Relaxed surfaces of SrB4N5H (P21/c)

Miller indices refer to the conventional cell with roughly a = 4.0 Å, b = 4.4 Å, c = 27.7 Å, beta = 92.8°. A slab's termination, or an adsorbate's site, needn't be the most stable one. Unless it was free, the lattice is the bulk crystal's, which may come from another functional.

A (11-5) slab (64 B, 16 H, 80 N and 16 Sr atoms), relaxed in r2SCAN with the first 60 atoms held:
176
Lattice="6.0662 0 0 1.3112 31.2383 0 0 0 26.2508" pbc="T T F"
Sr 3.119 3.571 11.112
N 0.243 3.604 11.168
B 5.075 17.452 11.645
N 0.648 11.857 11.713
B 6.324 13.251 11.682
N 5.53 16.053 11.666
B 2.017 0.346 11.783
N 1.608 1.709 11.785
N 1.85 7.721 11.76
B 1.44 9.083 11.761
N 4.121 28.812 11.832
B 5.759 23.216 11.899
N 5.305 24.615 11.879
B 4.511 27.418 11.863
N 3.215 5.826 12.376
Sr 0.338 5.859 12.432
B 6.599 15.581 12.546
N 5.523 18.539 12.528
B 2.895 7.242 12.604
N 2.096 10.029 12.646
B 1.704 11.419 12.616
N 0.926 14.184 12.558
Sr 2.532 18.42 12.642
B 4.785 29.749 12.717
N 4.373 31.147 12.709
N 6.774 22.808 12.815
B 5.958 25.555 12.781
N 5.56 26.949 12.758
H 3.978 5.663 13.047
H 6.228 18.069 13.112
H 1.708 21.236 13.138
H 2.646 2.404 13.204
N 1.162 16.497 13.435
N 3.562 8.159 13.542
B 3.151 9.556 13.534
N 2.375 12.356 13.492
B 1.978 13.75 13.47
B 3.729 0.825 13.647
Sr 5.404 20.885 13.609
B 6.232 27.886 13.634
N 5.839 29.276 13.604
N 2.413 20.767 13.723
B 1.337 23.724 13.704
N 7.009 25.122 13.692
Sr 0.22 2.208 13.819
N 3.41 2.241 13.875
N 3.815 10.494 14.419
B 3.425 11.888 14.388
N 2.631 14.69 14.372
B 2.177 16.089 14.351
N 4.775 0.346 14.491
N 5.017 6.358 14.466
B 4.607 7.72 14.467
N 1.222 27.449 14.538
B 6.495 30.222 14.49
B 2.86 21.853 14.606
N 2.406 23.252 14.585
B 1.612 26.055 14.569
N 0.316 4.463 15.082
Sr 3.505 4.496 15.138
H 2.364 4.34 6.632
N 2.451 4.32 7.643
H 6.715 19.946 7.555
N 6.79 18.997 7.929
B 3.447 3.566 8.121
Sr 5.195 25.529 8.054
N 1.993 15.002 8.166
N 4.133 0.662 8.254
N 3.099 10.775 8.334
B 1.91 16.292 8.393
B 1.553 26.344 8.439
B 3.081 12.07 8.531
N 1.329 24.86 8.534
N 6.76 27.491 8.476
Sr 6.204 5.009 8.572
B 6.022 30.772 8.59
N 3 26.372 8.669
N 4.442 3.086 8.86
B 1.766 18.865 8.863
B 4.825 1.632 9.031
Sr 2.257 8.596 9.002
B 3.07 14.621 9.015
N 2.293 17.436 9.036
B 4.321 10.367 9.116
N 3.533 13.216 9.082
B 2.644 24.944 9.112
N 4.611 8.976 9.161
B 1.314 28.552 9.18
N 6.934 30.016 9.252
N 6.178 7.102 9.756
N 2.174 19.9 9.82
B 5.681 8.495 9.938
N 5.048 11.373 9.907
B 4.655 12.774 9.942
N 3.795 15.54 9.884
B 3.413 16.961 9.894
Sr 5.382 19.775 9.871
B 3.201 27.105 9.87
N 5.889 1.257 10.006
N 3.536 24.246 9.979
N 2.506 28.353 10.011
B 1.562 31.055 10.084
H 4.725 22.604 10.295
H 0.913 7.061 10.426
H 2.896 19.449 10.39
H 5.518 3.838 10.568
N 4.053 17.868 10.742
Sr 2.077 22.287 10.691
N 0.406 9.491 10.793
B 6.08 10.91 10.809
N 5.283 13.718 10.794
B 4.868 15.126 10.774
B 0.546 2.165 10.936
B 4.28 25.063 10.922
N 3.999 26.517 10.901
B 3.07 29.257 10.944
N 2.628 30.642 10.944
N 5.326 22.161 10.996
B 6.078 5.902 15.315
N 5.307 8.664 15.307
B 4.865 10.048 15.307
B 3.656 14.242 15.329
N 2.61 17.144 15.254
N 3.936 12.788 15.35
B 1.855 28.395 15.442
N 3.882 21.437 15.508
B 3.067 24.179 15.477
N 2.652 25.588 15.457
N 1.464 29.814 15.458
Sr 5.858 17.018 15.56
H 1.106 4.229 15.683
H 5.711 1.006 15.824
H 5.039 19.857 15.86
H 3.211 16.701 15.955
N 0.736 6.81 16.245
B 6.374 8.25 16.167
N 5.43 10.952 16.24
N 4.4 15.06 16.271
B 3.28 26.531 16.309
N 2.888 27.932 16.344
B 2.255 30.81 16.313
B 4.735 12.201 16.381
N 5.762 19.405 16.431
Sr 2.554 19.53 16.379
B 4.523 22.344 16.356
N 4.141 23.765 16.367
N 0.447 0.965 16.494
N 1.002 9.29 16.999
B 0.555 10.753 17.071
B 5.292 14.361 17.138
B 3.614 28.938 17.135
N 3.325 30.329 17.089
B 1.799 6.435 17.22
N 5.643 21.869 17.215
B 4.866 24.684 17.236
N 4.403 26.089 17.168
Sr 5.679 30.709 17.248
N 2.183 4.981 17.39
B 6.169 20.44 17.388
N 4.936 12.933 17.582
Sr 0.42 3.057 17.679
B 1.913 8.533 17.661
N 6.607 14.445 17.716
B 4.854 27.235 17.72
N 1.175 11.814 17.775
B 6.383 12.961 17.812
B 6.025 23.013 17.857
N 4.837 28.53 17.916
N 2.491 7.405 17.997
B 3.177 4.501 18.13
N 5.943 24.303 18.085
Sr 2.74 13.776 18.197
N 1.145 20.308 18.322
N 4.173 3.747 18.608
H 1.22 19.359 18.696
H 4.26 3.727 19.618
